Relaxed structures from a DFT study of an O vacancy near the interface of amorphous Al2O3 on amorphous InGaZnO4

They can include metastable forms and reference structures, such as a clean host or a free molecule. Learned potentials proposed many of the starting structures, and made any amorphous part.

A periodic cell (Al52Ga20In20O157Zn20, charge +2), relaxed in HSE06:
269
Lattice="11 0 0 0 11 0 0 0 25.6374" pbc="T T T"
Ga 8.393 3.788 0.096
O 10.895 10.141 0.149
Zn 1.633 9.335 0.157
O 0.402 7.614 0.252
O 7.662 9.256 0.434
In 2.713 3.872 0.525
O 5.864 7.123 0.6
Zn 3.632 0.403 0.738
Ga 5.779 5.22 1.046
O 9.119 5.334 1.031
O 5.835 3.187 1.138
In 3.891 7.495 1.068
In 9.58 8.975 1.108
O 3.902 5.411 1.309
O 3.182 9.453 1.357
O 9.047 2.732 1.482
In 10.991 6.053 1.495
O 3.106 2.122 1.612
Zn 10.919 2.937 1.61
O 0.403 1.09 1.731
Zn 6.917 10.171 1.935
O 5.277 0.205 2.096
O 1.074 4.38 2.123
Ga 5.713 1.968 2.453
O 9.644 7.469 2.6
O 8.811 10.438 2.632
Zn 8.41 5.676 2.839
O 6.412 5.566 2.862
Ga 10.469 0.235 3.021
O 4.422 7.71 3.116
Ga 2.853 1.932 3.402
Zn 8.729 2.75 3.384
O 1.122 6.673 3.423
In 4.202 9.813 3.419
O 0.38 9.681 3.496
O 7.084 1.782 3.673
O 4.606 2.613 3.839
Ga 1.419 4.787 3.942
O 6.356 9.488 3.877
Zn 5.059 4.634 3.985
Ga 10.818 7.972 3.954
O 2.922 0.273 4.126
O 9.205 4.445 4.175
Zn 2.956 7.052 4.243
O 1.647 2.907 4.339
In 6.181 7.402 4.281
O 9.948 1.405 4.361
O 3.232 5.132 4.525
In 7.82 10.981 4.561
Zn 1.59 10.069 4.948
O 7.968 6.935 5.136
O 3.032 8.755 5.123
Ga 5.684 2.29 5.457
O 6.206 4.081 5.497
Zn 0.03 2.654 5.564
O 10.789 7.986 5.747
O 0.827 4.814 5.763
In 8.263 4.971 5.914
O 8.983 10.093 5.976
O 6.656 0.869 6.076
O 5.149 6.805 6.055
In 2.733 3.886 6.287
O 4.101 2.191 6.51
Zn 0.356 6.395 6.718
In 8.816 8.148 6.743
O 1.037 10.607 6.762
In 3.956 8.199 6.954
Zn 2.76 0.786 7.05
O 1.43 2.432 7.119
O 9.721 2.424 7.119
In 10.012 0.319 7.277
Zn 5.63 5.306 7.341
O 4.27 10.278 7.337
O 9.489 6.177 7.373
O 1.888 7.491 7.594
O 7.452 4.416 7.755
O 7.066 8.758 7.837
Ga 0.963 9.082 7.823
In 6.418 10.783 7.831
O 3.954 4.406 7.887
O 10.234 8.872 8.449
In 8.034 2.544 8.522
Ga 4.344 2.652 8.473
O 8.363 0.35 8.59
O 6.025 1.878 8.632
In 0.237 3.009 8.745
O 3.29 1.103 9.041
Zn 8.568 5.497 8.994
O 4.248 8.237 9.072
Ga 3.893 10.13 9.222
O 10.888 0.948 9.308
O 5.905 6.006 9.268
O 2.001 9.649 9.325
O 9.47 3.806 9.618
Zn 2.28 7.508 9.6
In 6.323 8.04 9.631
O 5.625 10.399 9.947
Zn 1.617 0.445 9.98
O 1.622 3.865 10
Ga 10.002 7.938 10.072
O 8.335 7.059 10.197
O 4.469 3.369 10.331
Ga 4.704 5.227 10.391
O 0.475 6.916 10.391
In 9.309 0.251 10.549
Zn 5.971 1.436 10.565
O 7.902 1.813 10.704
O 3.199 6.335 10.806
Ga 2.822 2.975 11.158
O 9.735 9.362 11.267
O 2.075 1.365 11.583
In 1.198 5.309 11.595
In 9.149 3.118 11.685
O 3.425 9.305 11.815
O 5.412 5.876 12.046
Zn 7.513 6.389 11.991
Ga 4.227 7.466 11.999
O 5.934 8.399 11.994
Zn 5.094 10.296 12.203
O 5.184 1.213 12.28
O 10.974 3.647 12.306
O 10.075 1.023 12.439
O 2.804 4.152 12.547
O 8.106 4.671 12.487
Ga 0.87 1.233 12.936
Ga 9.819 8.941 13.066
O 8.317 7.799 13.273
Ga 2.322 9.136 13.296
O 0.569 8.3 13.376
Zn 4.324 4.834 13.453
O 3.257 7.357 13.533
O 0.58 5.61 13.613
Ga 5.954 1.998 13.7
O 7.813 2.208 13.774
Ga 6.687 8.47 13.808
O 1.51 10.758 13.854
O 5.857 3.802 14.054
Al 0.043 3.998 14.093
Al 7.71 4.085 14.099
O 6.303 10.223 14.082
O 0.677 2.319 14.384
O 9.548 10.057 14.511
Al 0.68 7 14.585
In 9.346 1.181 14.79
O 9.403 3.823 14.872
O 7.427 5.61 15.062
O 3.067 9.25 15.112
Al 3.621 7.528 15.335
O 5.742 7.634 15.268
O 5.358 1.466 15.405
O 4.11 5.709 15.382
O 10.214 7.301 15.503
Al 1.884 10.455 15.602
O 1.953 6.789 15.746
Al 6.24 10.958 15.684
O 3.048 3.405 15.815
Al 5.808 5.742 15.869
Al 9.829 9.03 15.931
O 0.666 4.272 15.956
Al 8.675 6.536 15.958
Al 1.368 2.525 16.088
Al 2.413 5.059 16.085
O 7.884 0.385 16.235
O 2.191 0.993 16.308
O 8.219 8.289 16.33
Al 4.615 2.801 16.388
O 0.422 9.696 16.403
O 10.518 1.966 16.623
Al 9.819 3.679 16.696
O 5.756 4.146 16.822
O 5.572 9.783 16.817
Al 6.556 8.257 16.947
O 8.976 5.254 17.148
O 8.116 2.908 17.296
O 3.934 7.71 17.286
O 6.662 6.427 17.415
Al 7.329 4.439 17.624
O 2.713 10.165 17.748
Al 7.936 1.237 17.786
Al 4.202 9.357 17.833
O 4.276 1.93 17.882
O 2.355 5.278 17.869
O 1.559 2.646 18.046
Al 2.616 1.071 18.119
Al 0.956 9.615 18.115
Al 2.716 6.926 18.311
Al 10.896 1.875 18.595
O 10.387 3.704 18.571
O 1.293 7.914 18.585
O 6.525 0.59 18.656
O 6.833 8.548 18.728
O 10.229 9.181 18.741
O 0.888 0.289 18.797
O 9.328 0.937 18.826
Al 1.223 4.28 18.84
Al 7.271 6.838 19.144
O 9.03 6.826 19.343
Al 5.118 1.563 19.403
O 7.554 4.796 19.367
Al 10.687 7.519 19.39
Al 9.464 5.048 19.491
O 4.617 9.417 19.618
O 0.267 5.714 19.668
Al 9.52 10.448 19.741
Al 6.451 10.024 19.8
O 3.335 0.951 19.899
O 3.542 6.809 19.88
O 5.968 2.894 20.34
O 0.55 2.051 20.406
O 2.174 4.149 20.371
O 6.027 6.46 20.358
Al 1.105 0.328 20.647
O 8.039 10.206 20.582
Al 4.91 7.835 20.71
Al 6.171 4.698 20.785
O 2.139 9.816 20.777
O 5.601 0.432 20.88
Al 3.831 10.547 20.939
Al 3.086 5.523 20.99
O 10.958 7.701 21.147
O 10.549 10.607 21.102
O 9.615 4.809 21.275
Al 1.524 2.943 21.522
O 6.209 8.861 21.459
O 4.468 4.648 21.621
Al 6.496 1.798 21.686
Al 0.223 5.676 21.677
Al 1.83 8.316 21.717
O 1.921 6.425 21.991
O 3.686 8.274 22.02
O 8.195 2.181 22.196
Al 7.635 9.554 22.193
O 7.147 4.775 22.322
Al 8.687 3.901 22.445
O 1.201 0.647 22.474
O 2.861 2.494 22.619
O 0.685 4.074 22.557
Al 10.299 8.013 22.764
O 3.923 10.881 22.753
O 9.223 9.332 22.932
Al 10.752 10.584 22.869
Al 4.256 3.504 22.957
O 5.637 2.438 23.06
O 0.796 8.966 23.15
O 7.068 10.98 23.203
Al 2.627 0.888 23.408
O 10.76 6.461 23.381
O 5.055 6.351 23.563
Al 4.214 7.815 23.631
Al 6.691 5.848 23.688
Al 8.334 1.241 23.763
Al 5.361 10.756 23.812
O 7.605 7.332 23.877
O 10.005 0.756 24.031
O 9.428 3.941 24.074
Al 0.198 3.981 24.229
O 5.317 9.061 24.363
Al 1.179 6.819 24.476
O 4.189 3.592 24.704
O 2.788 7.643 24.717
O 2.073 0.378 24.999
O 7.519 2.18 24.96
Al 5.737 2.564 25.005
O 5.011 0.892 25.07
O 6.827 4.768 25.137
O 1.257 5.154 25.1
Al 6.717 8.157 25.115
O 0.659 2.659 25.287
Al 0.355 0.86 25.54

A periodic cell (Al52Ga20In20O157Zn20, charge +1, net moment 1 μB), relaxed in HSE06:
269
Lattice="11 0 0 0 11 0 0 0 25.6374" pbc="T T T"
O 0.222 9.812 0.112
Ga 8.402 3.803 0.153
O 7.523 9.508 0.23
In 2.659 3.929 0.518
O 5.732 7.168 0.578
Zn 6.769 0.206 0.659
Zn 3.571 0.501 0.713
O 9.089 5.404 0.936
O 1.344 7.675 0.879
Ga 5.711 5.285 1.086
In 3.645 7.537 1.064
In 9.325 9.011 1.124
O 5.784 3.217 1.167
In 0.084 6.051 1.246
O 3.856 5.427 1.299
O 9.05 2.768 1.537
Zn 10.98 2.802 1.546
O 0.317 0.844 1.635
O 2.994 2.176 1.629
O 3.27 9.705 1.57
Zn 1.388 9.643 1.777
O 5.482 0.332 2.125
O 0.916 4.35 2.233
Ga 5.801 2.076 2.556
O 9.695 7.441 2.559
O 8.817 10.447 2.628
O 6.431 5.575 2.847
Zn 8.476 5.726 2.805
Ga 10.391 0.254 3.104
O 4.404 7.719 3.074
Ga 2.897 1.987 3.442
In 4.344 9.886 3.425
Zn 8.825 2.822 3.464
O 1.158 6.678 3.549
O 0.439 9.67 3.481
O 7.167 1.89 3.763
O 4.635 2.658 3.888
Zn 5.051 4.69 4.015
Ga 1.38 4.817 3.976
Ga 10.816 7.896 3.956
O 2.935 0.296 4.092
O 9.22 4.541 4.197
Zn 2.969 7.087 4.252
In 6.124 7.398 4.311
O 6.159 9.474 4.336
O 10.104 1.515 4.366
O 1.733 2.95 4.427
In 7.63 10.915 4.436
O 3.236 5.161 4.556
Zn 1.661 10.104 5.001
O 7.948 6.985 5.123
O 3.051 8.782 5.142
Ga 5.719 2.357 5.525
O 6.207 4.152 5.52
Zn 0.103 2.737 5.627
O 10.753 8.041 5.739
O 0.818 4.831 5.826
In 8.255 5.039 5.925
O 8.951 10.154 5.852
O 6.689 0.928 6.091
O 5.125 6.802 6.098
In 2.762 3.941 6.314
O 4.128 2.24 6.555
Zn 0.337 6.449 6.725
In 8.787 8.221 6.706
O 1.008 10.652 6.763
In 3.966 8.25 6.952
Zn 2.764 0.844 7.096
O 9.742 2.474 7.126
In 9.962 0.371 7.175
O 1.474 2.472 7.178
Zn 5.635 5.343 7.377
O 9.463 6.243 7.377
O 4.246 10.333 7.356
O 1.858 7.547 7.602
O 7.457 4.438 7.767
O 7.064 8.798 7.842
In 6.411 10.815 7.808
O 3.964 4.446 7.94
Ga 0.945 9.144 7.855
In 8.043 2.566 8.528
Ga 4.356 2.687 8.516
O 10.213 8.912 8.458
O 8.377 0.378 8.558
O 6.035 1.905 8.662
In 0.236 3.032 8.774
Zn 8.565 5.529 8.998
O 3.305 1.134 9.086
O 4.242 8.27 9.07
Ga 3.894 10.161 9.24
O 10.895 0.976 9.313
O 5.917 6.047 9.291
O 1.997 9.688 9.345
O 9.458 3.828 9.632
Zn 2.274 7.524 9.589
In 6.322 8.089 9.646
O 5.643 10.409 9.936
Zn 1.616 0.483 10.001
O 1.616 3.899 10.025
Ga 9.996 7.961 10.074
O 8.333 7.085 10.206
O 4.469 3.4 10.361
Ga 4.698 5.256 10.389
O 0.471 6.943 10.404
In 9.337 0.254 10.533
Zn 5.996 1.402 10.577
O 7.923 1.794 10.712
O 3.198 6.368 10.802
Ga 2.818 3.005 11.175
O 9.744 9.376 11.287
O 2.076 1.394 11.606
In 1.189 5.341 11.623
In 9.144 3.114 11.7
O 3.414 9.33 11.834
O 5.41 5.898 12.05
Zn 7.505 6.385 11.981
Ga 4.222 7.488 11.999
O 5.923 8.42 11.989
O 5.193 1.227 12.29
O 10.947 3.697 12.314
Zn 5.069 10.312 12.275
O 10.082 1.031 12.472
O 8.091 4.668 12.489
O 2.801 4.192 12.552
Ga 0.878 1.242 12.965
Ga 9.809 8.936 13.089
O 8.306 7.796 13.257
Ga 2.304 9.129 13.312
Zn 4.331 4.851 13.448
O 0.551 8.293 13.416
O 3.248 7.364 13.528
Ga 5.951 2.019 13.714
O 0.594 5.62 13.657
O 7.813 2.211 13.795
Ga 6.684 8.459 13.807
O 1.507 10.759 13.869
O 5.866 3.821 14.054
Al 0.037 4.014 14.111
Al 7.721 4.095 14.111
O 6.27 10.213 14.075
O 0.761 2.388 14.361
O 9.518 10.02 14.548
Al 0.655 7.004 14.643
In 9.311 1.132 14.806
O 9.404 3.851 14.886
O 7.434 5.607 15.082
O 3.073 9.248 15.115
Al 3.622 7.521 15.332
O 5.727 7.623 15.251
O 5.333 1.464 15.405
O 4.11 5.702 15.354
O 10.194 7.28 15.572
Al 1.895 10.456 15.621
Al 6.197 10.945 15.679
O 3.041 3.394 15.798
O 1.96 6.785 15.762
Al 5.801 5.717 15.863
O 0.659 4.267 16.026
Al 8.649 6.517 16.039
Al 9.812 9.015 16.001
Al 1.358 2.522 16.084
Al 2.434 5.051 16.074
O 7.838 0.343 16.233
O 2.188 1.002 16.311
O 8.183 8.277 16.346
Al 4.583 2.787 16.405
O 0.428 9.697 16.382
O 10.484 1.917 16.542
Al 9.779 3.621 16.712
O 5.725 4.131 16.817
O 5.533 9.768 16.799
Al 6.509 8.234 16.937
O 8.934 5.203 17.21
O 8.057 2.861 17.264
O 3.947 7.686 17.28
O 6.646 6.407 17.404
Al 7.282 4.389 17.642
O 2.699 10.182 17.712
Al 7.889 1.198 17.779
O 2.478 5.225 17.845
Al 4.165 9.339 17.814
O 4.247 1.949 17.91
Al 2.597 1.065 18.138
O 1.509 2.612 18.058
Al 0.96 9.603 18.095
Al 2.713 6.892 18.305
O 6.464 0.569 18.636
Al 10.863 1.83 18.64
O 10.296 3.564 18.565
O 1.357 7.957 18.562
O 10.198 9.116 18.616
Al 1.155 4.322 18.69
O 6.756 8.523 18.711
O 0.846 0.246 18.836
O 9.3 0.862 18.778
O 0.126 5.752 19.026
Al 7.228 6.823 19.157
Al 10.704 7.465 19.329
Al 5.074 1.523 19.434
O 7.502 4.76 19.37
Al 9.461 5.082 19.355
O 8.953 6.863 19.395
O 4.558 9.382 19.595
Al 9.484 10.346 19.654
Al 6.381 10.003 19.754
O 3.337 0.886 19.882
O 3.49 6.757 19.899
O 1.954 4.237 20.337
O 5.967 6.414 20.344
O 5.954 2.84 20.384
O 0.457 1.97 20.469
O 7.987 10.213 20.487
Al 0.968 0.25 20.718
Al 4.859 7.795 20.666
Al 6.135 4.657 20.771
O 2.034 9.782 20.825
O 5.581 0.377 20.886
Al 3.728 10.447 20.934
Al 2.989 5.5 21.026
O 0.117 7.519 21.05
O 10.433 10.431 21.087
O 9.709 4.833 21.159
O 6.206 8.806 21.412
Al 1.345 3.04 21.49
O 4.396 4.582 21.624
Al 6.53 1.719 21.706
Al 1.689 8.196 21.733
O 3.656 8.334 21.934
Al 0.127 5.864 21.97
O 1.924 6.359 22.123
Al 7.59 9.614 22.082
O 8.221 2.227 22.202
O 7.165 4.792 22.299
Al 8.756 3.956 22.359
O 1.01 0.482 22.541
O 2.712 2.449 22.514
O 0.571 4.087 22.643
O 3.856 10.934 22.732
Al 10.632 10.256 22.844
Al 4.153 3.378 22.901
O 9.059 9.111 22.939
O 7.074 0.104 23.043
O 5.605 2.374 23.077
Al 2.474 0.858 23.326
O 0.805 8.88 23.273
O 10.292 6.297 23.468
O 5.089 6.474 23.51
Al 4.261 7.962 23.529
Al 8.401 1.285 23.748
Al 6.598 5.732 23.701
Al 9.261 7.581 23.749
Al 5.35 10.87 23.675
O 9.913 0.437 24.108
O 9.304 3.775 24.083
O 7.616 7.154 24.143
O 5.477 9.157 24.135
Al 0.095 3.97 24.305
O 4.104 3.509 24.659
O 3.031 8.169 24.729
Al 1.338 8.584 24.931
O 2.118 0.46 24.972
Al 5.726 2.657 25.015
O 5.148 0.833 25.138
O 7.485 1.938 25.114
O 6.71 4.605 25.1
O 0.434 2.499 25.231
Al 6.586 8.224 25.156
O 1.085 5.027 25.298
Al 0.364 0.698 25.416

A periodic cell (Al52Ga20In20O157Zn20), relaxed in HSE06:
269
Lattice="11 0 0 0 11 0 0 0 25.6374" pbc="T T T"
O 0.451 9.941 0.029
Ga 8.37 3.749 0.161
O 7.416 9.485 0.245
In 2.599 3.91 0.478
O 5.672 7.131 0.56
Zn 3.541 0.538 0.697
Zn 6.89 0.215 0.754
O 1.355 7.705 0.926
In 9.318 8.842 0.882
O 9.053 5.331 0.97
Ga 5.676 5.262 1.059
In 3.598 7.497 1.063
O 5.77 3.205 1.16
In 0.019 6.107 1.24
O 3.822 5.379 1.299
O 0.31 0.912 1.639
O 9.009 2.711 1.574
Zn 10.931 2.861 1.558
O 3.283 9.78 1.578
O 3.019 2.203 1.662
Zn 1.379 9.676 1.76
O 0.875 4.404 2.236
O 5.707 0.291 2.347
O 8.728 10.466 2.408
Ga 5.773 2.112 2.571
O 9.619 7.395 2.605
O 6.394 5.556 2.835
Zn 8.457 5.72 2.846
Ga 10.28 0.225 2.986
O 4.311 7.695 3.057
O 0.368 9.689 3.442
Ga 2.826 2.02 3.46
Zn 8.835 2.831 3.49
In 4.233 9.873 3.461
O 1.097 6.72 3.596
O 7.147 2.016 3.787
O 4.582 2.671 3.894
Zn 5.005 4.68 3.977
Ga 1.358 4.871 3.97
Ga 10.731 7.937 3.951
O 2.869 0.34 4.128
In 7.365 10.877 4.108
O 9.274 4.521 4.252
Zn 2.897 7.108 4.255
In 6.026 7.335 4.292
O 10.089 1.404 4.401
O 1.661 3.006 4.433
O 5.987 9.389 4.424
O 3.215 5.181 4.556
Zn 1.553 10.161 4.992
O 7.849 6.909 5.104
O 2.936 8.822 5.11
Ga 5.685 2.393 5.507
O 6.162 4.193 5.524
O 8.727 10.046 5.491
Zn 0.104 2.99 5.668
O 10.646 8.113 5.744
O 6.576 0.877 5.934
O 0.855 4.945 5.867
In 8.236 5.002 5.947
O 5.021 6.844 6.114
In 9.747 0.549 6.415
In 2.78 4.032 6.362
O 4.119 2.31 6.59
In 8.66 8.227 6.592
Zn 0.284 6.553 6.746
O 0.811 10.752 6.708
In 3.848 8.312 6.92
O 9.701 2.602 6.975
Zn 2.703 0.946 7.109
O 1.467 2.559 7.205
O 4.139 10.405 7.288
Zn 5.62 5.411 7.375
O 9.41 6.307 7.386
O 1.729 7.718 7.621
In 6.366 10.822 7.662
O 7.42 4.446 7.783
O 7.072 8.833 7.838
Ga 0.815 9.332 7.911
O 3.983 4.496 7.99
O 8.447 0.434 8.116
In 8.082 2.557 8.469
Ga 4.408 2.723 8.549
O 6.08 1.893 8.647
O 10.131 9.067 8.653
In 0.252 3.024 8.838
Zn 8.554 5.513 9.007
O 4.186 8.347 9.023
O 3.321 1.183 9.124
Ga 3.877 10.245 9.177
O 5.904 6.128 9.275
O 1.965 9.794 9.352
O 10.967 1.115 9.605
O 9.427 3.774 9.609
Zn 2.262 7.63 9.584
In 6.278 8.152 9.648
O 5.685 10.396 9.786
In 9.37 10.906 9.935
O 1.693 3.91 10.014
Zn 1.668 0.518 10.189
O 8.334 7.048 10.232
Ga 9.986 7.905 10.151
O 4.529 3.445 10.367
Ga 4.703 5.304 10.377
O 0.498 6.945 10.404
Zn 6.138 1.244 10.55
O 8.092 1.468 10.583
O 3.221 6.448 10.775
Ga 2.885 3.027 11.187
O 9.751 9.381 11.305
In 1.24 5.355 11.591
In 9.179 2.823 11.706
O 2.187 1.439 11.759
O 3.375 9.379 11.886
O 5.448 5.944 12.034
Zn 7.547 6.26 11.971
Ga 4.223 7.533 12.001
O 5.887 8.5 11.958
O 5.272 1.228 12.248
O 10.928 3.729 12.167
O 8.127 4.503 12.406
Zn 4.999 10.344 12.417
O 2.863 4.275 12.506
O 10.159 1.166 12.857
Ga 0.983 1.314 13.136
Ga 9.795 8.928 13.097
O 8.296 7.751 13.207
O 0.552 8.275 13.436
Ga 2.284 9.134 13.37
Zn 4.362 4.912 13.453
O 3.274 7.359 13.538
Ga 5.945 2.046 13.712
O 0.626 5.588 13.666
O 7.795 2.196 13.828
Ga 6.689 8.437 13.768
Al 10.991 3.994 13.913
O 5.878 3.847 14.034
O 1.526 10.773 13.971
Al 7.765 4.062 14.077
O 6.254 10.188 14.082
O 1.023 2.652 14.373
O 9.487 9.934 14.581
Al 0.669 6.969 14.656
In 9.309 1.067 14.823
O 9.481 3.881 14.857
O 7.469 5.583 15.043
O 3.09 9.228 15.141
O 5.753 7.612 15.23
Al 3.657 7.507 15.346
O 5.324 1.452 15.392
O 4.146 5.698 15.374
O 10.211 7.227 15.589
Al 1.933 10.436 15.716
Al 6.197 10.934 15.681
O 1.986 6.76 15.763
O 3.073 3.408 15.889
Al 5.845 5.674 15.852
Al 9.831 8.96 16.025
Al 1.382 2.546 16.145
Al 2.489 5.058 16.147
Al 8.659 6.471 16.053
O 7.837 0.296 16.243
O 2.211 1.012 16.344
O 10.523 1.9 16.441
Al 4.601 2.755 16.443
O 0.698 4.276 16.437
O 8.207 8.229 16.371
O 0.436 9.666 16.42
Al 9.845 3.596 16.712
O 5.766 4.088 16.807
O 5.542 9.755 16.799
Al 6.522 8.215 16.931
O 8.088 2.792 17.242
O 8.924 5.141 17.204
O 3.974 7.686 17.293
O 6.657 6.388 17.38
Al 7.314 4.304 17.644
O 2.703 10.158 17.701
Al 7.917 1.144 17.792
Al 4.189 9.335 17.835
O 4.279 1.901 17.938
O 2.595 5.241 17.905
O 1.519 2.546 18.144
Al 0.959 9.576 18.138
Al 2.611 1.042 18.182
Al 2.759 6.905 18.345
Al 1.129 4.336 18.523
O 10.26 3.494 18.604
O 1.374 7.933 18.58
O 10.203 9.08 18.645
O 6.496 0.526 18.662
O 6.769 8.498 18.709
O 9.335 0.814 18.787
Al 10.89 1.81 18.763
O 0.86 0.206 18.896
O 0.088 5.733 18.929
Al 7.226 6.79 19.139
Al 10.697 7.419 19.317
O 7.495 4.704 19.362
Al 9.461 5.037 19.354
O 8.942 6.818 19.395
Al 5.095 1.464 19.464
O 4.578 9.352 19.608
Al 9.503 10.309 19.695
Al 6.407 9.958 19.788
O 3.366 0.824 19.906
O 3.498 6.774 19.945
O 1.882 4.273 20.29
O 5.968 6.375 20.322
O 5.955 2.793 20.408
O 0.442 1.921 20.549
O 8.008 10.179 20.528
Al 4.885 7.763 20.694
Al 0.975 0.203 20.781
Al 6.128 4.62 20.757
O 2.036 9.741 20.833
O 5.604 0.327 20.909
Al 2.963 5.476 21.006
O 0.127 7.461 21.03
Al 3.744 10.38 20.982
O 10.44 10.39 21.137
O 9.712 4.8 21.155
O 6.242 8.757 21.418
Al 1.326 3.083 21.462
O 4.381 4.554 21.588
Al 6.531 1.675 21.734
Al 1.683 8.162 21.733
O 3.68 8.373 21.937
Al 0.114 5.855 21.986
O 1.94 6.348 22.141
Al 7.617 9.562 22.128
O 8.214 2.206 22.209
O 7.145 4.765 22.287
O 2.71 2.463 22.442
Al 8.738 3.944 22.356
O 1.041 0.401 22.598
O 0.579 4.101 22.657
O 3.881 10.947 22.769
Al 4.151 3.368 22.883
Al 10.633 10.204 22.904
O 9.075 9.068 23.003
O 7.082 0.08 23.076
O 5.59 2.338 23.096
Al 2.504 0.907 23.3
O 0.804 8.806 23.267
O 10.252 6.246 23.481
O 5.071 6.447 23.461
Al 4.245 7.935 23.527
Al 6.591 5.722 23.686
Al 5.363 10.855 23.744
Al 8.411 1.276 23.757
Al 9.295 7.571 23.948
O 9.927 0.454 24.126
O 9.269 3.775 24.08
O 5.445 9.128 24.123
O 7.588 7.133 24.153
Al 0.043 4.084 24.307
O 4.076 3.485 24.644
O 3.023 8.134 24.735
Al 1.333 8.561 24.932
O 2.187 0.745 24.97
Al 5.713 2.643 25.016
O 7.497 1.95 25.121
O 6.671 4.58 25.083
O 5.194 0.81 25.23
Al 6.539 8.198 25.155
O 0.396 2.608 25.259
O 1.069 5.11 25.304
Al 0.418 0.783 25.401
